Relaxed structures from a DFT study of SiBrI adsorbed on Si-terminated tetragonal MoSi2(112)

They can include metastable forms and reference structures, such as a clean host or a free molecule. Learned potentials proposed many of the starting structures, and made any amorphous part.

A slab (BrIMo24Si61), relaxed in rev-vdW-DF2 with the first 48 atoms held:
87
Lattice="12.8556 0 0 -3.222 9.6417 0 0 0 25" pbc="T T F"
Si 3.178 3.18 6
Si 9.606 3.18 6
Si -0.039 6.394 6
Si 6.389 6.394 6
Si 3.172 9.608 6
Si 9.6 9.608 6
Si 5.609 2.397 6.673
Si 12.036 2.397 6.673
Si 2.392 5.611 6.673
Si 8.82 5.611 6.673
Si -0.825 8.825 6.673
Si 5.603 8.825 6.673
Mo 1.581 1.583 7.321
Mo 8.009 1.583 7.321
Mo 4.793 4.797 7.321
Mo 11.22 4.797 7.321
Mo 1.576 8.011 7.321
Mo 8.004 8.011 7.321
Si 3.982 0.769 7.968
Si 10.41 0.769 7.968
Si 0.765 3.983 7.968
Si 7.193 3.983 7.968
Si 3.977 7.197 7.968
Si 10.404 7.197 7.968
Si 3.196 3.199 8.641
Si 9.624 3.199 8.641
Si -0.02 6.413 8.641
Si 6.407 6.413 8.641
Si 3.191 9.627 8.641
Si 9.619 9.627 8.641
Mo 5.597 2.385 9.289
Mo 12.024 2.385 9.289
Mo 2.38 5.599 9.289
Mo 8.808 5.599 9.289
Mo -0.836 8.813 9.289
Mo 5.591 8.813 9.289
Si 1.57 1.571 9.937
Si 7.997 1.571 9.937
Si 4.781 4.785 9.937
Si 11.209 4.785 9.937
Si 1.564 7.999 9.937
Si 7.992 7.999 9.937
Si 4 0.787 10.609
Si 10.428 0.787 10.609
Si 0.784 4.001 10.609
Si 7.212 4.001 10.609
Si 3.995 7.215 10.609
Si 10.423 7.215 10.609
Mo 3.191 3.186 11.265
Mo 9.617 3.19 11.276
Mo -0.03 6.399 11.262
Mo 6.401 6.398 11.259
Mo 3.182 9.625 11.267
Mo 9.61 9.614 11.264
Si 2.397 5.615 11.85
Si -0.828 8.827 11.847
Si 5.617 2.404 11.902
Si 12.032 2.398 11.854
Si 8.8 5.629 11.851
Si 5.603 8.833 11.856
Si 1.59 1.563 12.724
Si 8.003 1.576 12.737
Si -1.588 4.784 12.67
Si 4.805 4.771 12.742
Si 1.586 7.988 12.732
Si 8.023 7.991 12.728
Mo 4.003 0.795 13.154
Mo 10.453 0.802 13.171
Mo 0.81 4.024 13.176
Mo 7.253 4.049 13.22
Mo -2.391 7.249 13.173
Mo 4.02 7.234 13.166
Si 6.431 6.364 13.843
Si 3.224 3.147 13.858
Si 9.638 3.082 13.894
Si 0.012 6.358 13.862
Si 3.232 9.552 13.851
Si 9.639 9.559 13.864
Si -0.537 2.256 14.325
Si 9.246 5.409 14.279
Si 2.631 5.511 14.333
Si -0.574 8.718 14.327
Si 5.876 8.685 14.347
Si 5.73 2.124 14.469
Si 6.839 3.684 15.703
Br 5.55 5.018 17.007
I 8.615 2.765 17.224

A slab (BrIMo24Si61), relaxed in rev-vdW-DF2 with the first 48 atoms held:
87
Lattice="12.8556 0 0 -3.222 9.6417 0 0 0 25" pbc="T T F"
Si 3.178 3.18 6
Si 9.606 3.18 6
Si -0.039 6.394 6
Si 6.389 6.394 6
Si 3.172 9.608 6
Si 9.6 9.608 6
Si 5.609 2.397 6.673
Si 12.036 2.397 6.673
Si 2.392 5.611 6.673
Si 8.82 5.611 6.673
Si -0.825 8.825 6.673
Si 5.603 8.825 6.673
Mo 1.581 1.583 7.321
Mo 8.009 1.583 7.321
Mo 4.793 4.797 7.321
Mo 11.22 4.797 7.321
Mo 1.576 8.011 7.321
Mo 8.004 8.011 7.321
Si 3.982 0.769 7.968
Si 10.41 0.769 7.968
Si 0.765 3.983 7.968
Si 7.193 3.983 7.968
Si 3.977 7.197 7.968
Si 10.404 7.197 7.968
Si 3.196 3.199 8.641
Si 9.624 3.199 8.641
Si -0.02 6.413 8.641
Si 6.407 6.413 8.641
Si 3.191 9.627 8.641
Si 9.619 9.627 8.641
Mo 5.597 2.385 9.289
Mo 12.024 2.385 9.289
Mo 2.38 5.599 9.289
Mo 8.808 5.599 9.289
Mo -0.836 8.813 9.289
Mo 5.591 8.813 9.289
Si 1.57 1.571 9.937
Si 7.997 1.571 9.937
Si 4.781 4.785 9.937
Si 11.209 4.785 9.937
Si 1.564 7.999 9.937
Si 7.992 7.999 9.937
Si 4 0.787 10.609
Si 10.428 0.787 10.609
Si 0.784 4.001 10.609
Si 7.212 4.001 10.609
Si 3.995 7.215 10.609
Si 10.423 7.215 10.609
Mo 3.193 3.176 11.261
Mo 9.62 3.187 11.258
Mo -0.028 6.409 11.268
Mo 6.4 6.401 11.266
Mo 3.178 9.621 11.273
Mo 9.604 9.616 11.261
Si 8.823 5.619 11.844
Si -0.846 8.848 11.821
Si 5.601 8.823 11.85
Si 5.604 2.393 11.936
Si 12.034 2.404 11.85
Si 2.398 5.609 11.854
Si 8.045 1.594 12.645
Si 1.575 1.569 12.739
Si 4.817 4.772 12.724
Si 11.223 4.778 12.735
Si 1.606 7.991 12.712
Si 8.008 7.99 12.737
Mo 4.003 0.807 13.222
Mo 10.441 0.808 13.171
Mo 0.806 4.02 13.163
Mo 7.253 4.015 13.164
Mo -2.418 7.236 13.175
Mo 4.025 7.234 13.171
Si 3.2 3.157 13.84
Si 9.647 3.14 13.866
Si 0.024 6.318 13.869
Si 6.425 6.331 13.875
Si 3.206 9.562 13.862
Si 9.634 9.583 13.864
Si -0.551 8.615 14.245
Si -0.607 2.306 14.334
Si 2.653 5.49 14.344
Si 9.022 5.507 14.302
Si 5.859 8.689 14.32
Si 6.1 2.245 14.571
Si 4.377 1.165 15.713
Br 2.873 2.231 17.059
I 1.965 8.867 17.124

A slab (BrIMo24Si61), relaxed in rev-vdW-DF2 with the first 48 atoms held:
87
Lattice="12.8556 0 0 -3.222 9.6417 0 0 0 25" pbc="T T F"
Si 3.178 3.18 6
Si 9.606 3.18 6
Si -0.039 6.394 6
Si 6.389 6.394 6
Si 3.172 9.608 6
Si 9.6 9.608 6
Si 5.609 2.397 6.673
Si 12.036 2.397 6.673
Si 2.392 5.611 6.673
Si 8.82 5.611 6.673
Si -0.825 8.825 6.673
Si 5.603 8.825 6.673
Mo 1.581 1.583 7.321
Mo 8.009 1.583 7.321
Mo 4.793 4.797 7.321
Mo 11.22 4.797 7.321
Mo 1.576 8.011 7.321
Mo 8.004 8.011 7.321
Si 3.982 0.769 7.968
Si 10.41 0.769 7.968
Si 0.765 3.983 7.968
Si 7.193 3.983 7.968
Si 3.977 7.197 7.968
Si 10.404 7.197 7.968
Si 3.196 3.199 8.641
Si 9.624 3.199 8.641
Si -0.02 6.413 8.641
Si 6.407 6.413 8.641
Si 3.191 9.627 8.641
Si 9.619 9.627 8.641
Mo 5.597 2.385 9.289
Mo 12.024 2.385 9.289
Mo 2.38 5.599 9.289
Mo 8.808 5.599 9.289
Mo -0.836 8.813 9.289
Mo 5.591 8.813 9.289
Si 1.57 1.571 9.937
Si 7.997 1.571 9.937
Si 4.781 4.785 9.937
Si 11.209 4.785 9.937
Si 1.564 7.999 9.937
Si 7.992 7.999 9.937
Si 4 0.787 10.609
Si 10.428 0.787 10.609
Si 0.784 4.001 10.609
Si 7.212 4.001 10.609
Si 3.995 7.215 10.609
Si 10.423 7.215 10.609
Mo 3.189 3.191 11.275
Mo 9.619 3.186 11.265
Mo -0.026 6.398 11.26
Mo 6.398 6.399 11.261
Mo 3.182 9.614 11.264
Mo 9.609 9.625 11.265
Si 8.825 5.614 11.849
Si 5.599 8.827 11.847
Si 5.605 2.398 11.854
Si 12.046 2.404 11.902
Si 2.372 5.628 11.851
Si -0.825 8.833 11.855
Si 1.573 1.575 12.741
Si 8.018 1.563 12.724
Si 4.838 4.786 12.673
Si 11.235 4.774 12.743
Si 1.593 7.991 12.728
Si 8.013 7.988 12.73
Mo 4.024 0.801 13.172
Mo 10.43 0.794 13.152
Mo 0.827 4.046 13.223
Mo 7.238 4.023 13.177
Mo -2.409 7.236 13.164
Mo 4.035 7.249 13.174
Si 0.002 6.363 13.85
Si 9.657 9.555 13.85
Si 3.218 3.088 13.881
Si 9.653 3.149 13.858
Si 6.44 6.359 13.863
Si 3.211 9.559 13.864
Si 5.89 2.255 14.326
Si 2.808 5.417 14.281
Si 9.055 5.515 14.332
Si -0.56 8.689 14.346
Si 5.852 8.719 14.327
Si 12.142 2.13 14.472
Si 0.435 3.656 15.711
Br 2.038 2.77 17.071
I -0.948 5.126 17.177

A slab (BrIMo24Si61), relaxed in rev-vdW-DF2 with the first 48 atoms held:
87
Lattice="12.8556 0 0 -3.222 9.6417 0 0 0 25" pbc="T T F"
Si 3.178 3.18 6
Si 9.606 3.18 6
Si -0.039 6.394 6
Si 6.389 6.394 6
Si 3.172 9.608 6
Si 9.6 9.608 6
Si 5.609 2.397 6.673
Si 12.036 2.397 6.673
Si 2.392 5.611 6.673
Si 8.82 5.611 6.673
Si -0.825 8.825 6.673
Si 5.603 8.825 6.673
Mo 1.581 1.583 7.321
Mo 8.009 1.583 7.321
Mo 4.793 4.797 7.321
Mo 11.22 4.797 7.321
Mo 1.576 8.011 7.321
Mo 8.004 8.011 7.321
Si 3.982 0.769 7.968
Si 10.41 0.769 7.968
Si 0.765 3.983 7.968
Si 7.193 3.983 7.968
Si 3.977 7.197 7.968
Si 10.404 7.197 7.968
Si 3.196 3.199 8.641
Si 9.624 3.199 8.641
Si -0.02 6.413 8.641
Si 6.407 6.413 8.641
Si 3.191 9.627 8.641
Si 9.619 9.627 8.641
Mo 5.597 2.385 9.289
Mo 12.024 2.385 9.289
Mo 2.38 5.599 9.289
Mo 8.808 5.599 9.289
Mo -0.836 8.813 9.289
Mo 5.591 8.813 9.289
Si 1.57 1.571 9.937
Si 7.997 1.571 9.937
Si 4.781 4.785 9.937
Si 11.209 4.785 9.937
Si 1.564 7.999 9.937
Si 7.992 7.999 9.937
Si 4 0.787 10.609
Si 10.428 0.787 10.609
Si 0.784 4.001 10.609
Si 7.212 4.001 10.609
Si 3.995 7.215 10.609
Si 10.423 7.215 10.609
Mo 3.187 3.193 11.265
Mo 9.608 3.192 11.261
Mo -0.017 6.402 11.276
Mo 6.391 6.406 11.266
Mo 3.187 9.611 11.258
Mo 9.626 9.631 11.312
Si 5.613 2.4 11.845
Si 12.049 2.391 11.85
Si 2.388 5.608 11.851
Si 8.817 5.611 11.853
Si -0.838 8.835 11.907
Si 5.603 8.822 11.852
Si 1.606 1.595 12.7
Si 7.999 1.577 12.723
Si 4.791 4.786 12.708
Si 11.187 4.798 12.705
Si 1.607 8.005 12.671
Si 7.978 7.999 12.723
Mo 4.043 0.798 13.14
Mo 10.43 7.219 13.149
Mo 10.442 0.813 13.164
Mo 0.801 4.02 13.166
Mo 7.223 4.025 13.181
Mo 4.008 7.235 13.177
Si 3.182 3.127 13.886
Si 9.553 3.222 13.86
Si -0.043 6.325 13.861
Si 6.371 6.421 13.869
Si 3.182 9.617 13.857
Si 9.514 9.583 13.896
Si 5.651 2.425 14.321
Si 11.887 2.655 14.309
Si 2.594 5.506 14.329
Si 8.775 5.795 14.337
Si 5.605 8.94 14.343
Si -0.431 8.613 14.41
Si -1.98 9.577 15.857
I 1.89 2.006 17.132
Br 9.676 8.367 17.344

A slab (BrIMo24Si61), relaxed in rev-vdW-DF2 with the first 48 atoms held:
87
Lattice="12.8556 0 0 -3.222 9.6417 0 0 0 25" pbc="T T F"
Si 3.178 3.18 6
Si 9.606 3.18 6
Si -0.039 6.394 6
Si 6.389 6.394 6
Si 3.172 9.608 6
Si 9.6 9.608 6
Si 5.609 2.397 6.673
Si 12.036 2.397 6.673
Si 2.392 5.611 6.673
Si 8.82 5.611 6.673
Si -0.825 8.825 6.673
Si 5.603 8.825 6.673
Mo 1.581 1.583 7.321
Mo 8.009 1.583 7.321
Mo 4.793 4.797 7.321
Mo 11.22 4.797 7.321
Mo 1.576 8.011 7.321
Mo 8.004 8.011 7.321
Si 3.982 0.769 7.968
Si 10.41 0.769 7.968
Si 0.765 3.983 7.968
Si 7.193 3.983 7.968
Si 3.977 7.197 7.968
Si 10.404 7.197 7.968
Si 3.196 3.199 8.641
Si 9.624 3.199 8.641
Si -0.02 6.413 8.641
Si 6.407 6.413 8.641
Si 3.191 9.627 8.641
Si 9.619 9.627 8.641
Mo 5.597 2.385 9.289
Mo 12.024 2.385 9.289
Mo 2.38 5.599 9.289
Mo 8.808 5.599 9.289
Mo -0.836 8.813 9.289
Mo 5.591 8.813 9.289
Si 1.57 1.571 9.937
Si 7.997 1.571 9.937
Si 4.781 4.785 9.937
Si 11.209 4.785 9.937
Si 1.564 7.999 9.937
Si 7.992 7.999 9.937
Si 4 0.787 10.609
Si 10.428 0.787 10.609
Si 0.784 4.001 10.609
Si 7.212 4.001 10.609
Si 3.995 7.215 10.609
Si 10.423 7.215 10.609
Mo 3.192 3.187 11.259
Mo 9.621 3.175 11.263
Mo -0.028 6.401 11.267
Mo 6.4 6.409 11.268
Mo 3.176 9.616 11.262
Mo 9.606 9.62 11.271
Si 2.396 5.619 11.843
Si -0.827 8.824 11.85
Si 5.584 8.847 11.82
Si 5.607 2.404 11.85
Si 12.031 2.393 11.934
Si 8.825 5.61 11.853
Si 1.617 1.595 12.649
Si 8.006 1.571 12.741
Si 4.796 4.779 12.736
Si 11.243 4.771 12.725
Si 1.581 7.99 12.736
Si 8.032 7.991 12.715
Mo 4.014 0.808 13.172
Mo 10.435 0.805 13.225
Mo 0.825 4.016 13.164
Mo 7.234 4.021 13.161
Mo -2.403 7.234 13.173
Mo 4.009 7.236 13.174
Si 9.641 9.568 13.849
Si 3.221 3.141 13.866
Si 9.625 3.153 13.851
Si -0.002 6.331 13.875
Si 6.452 6.323 13.869
Si 3.208 9.585 13.863
Si 5.861 8.625 14.243
Si 5.821 2.309 14.335
Si 2.592 5.509 14.301
Si 9.081 5.489 14.341
Si -0.566 8.687 14.32
Si -0.333 2.253 14.567
Si 10.835 1.138 15.722
Br 8.392 9.043 17.007
I 9.183 2.308 17.212
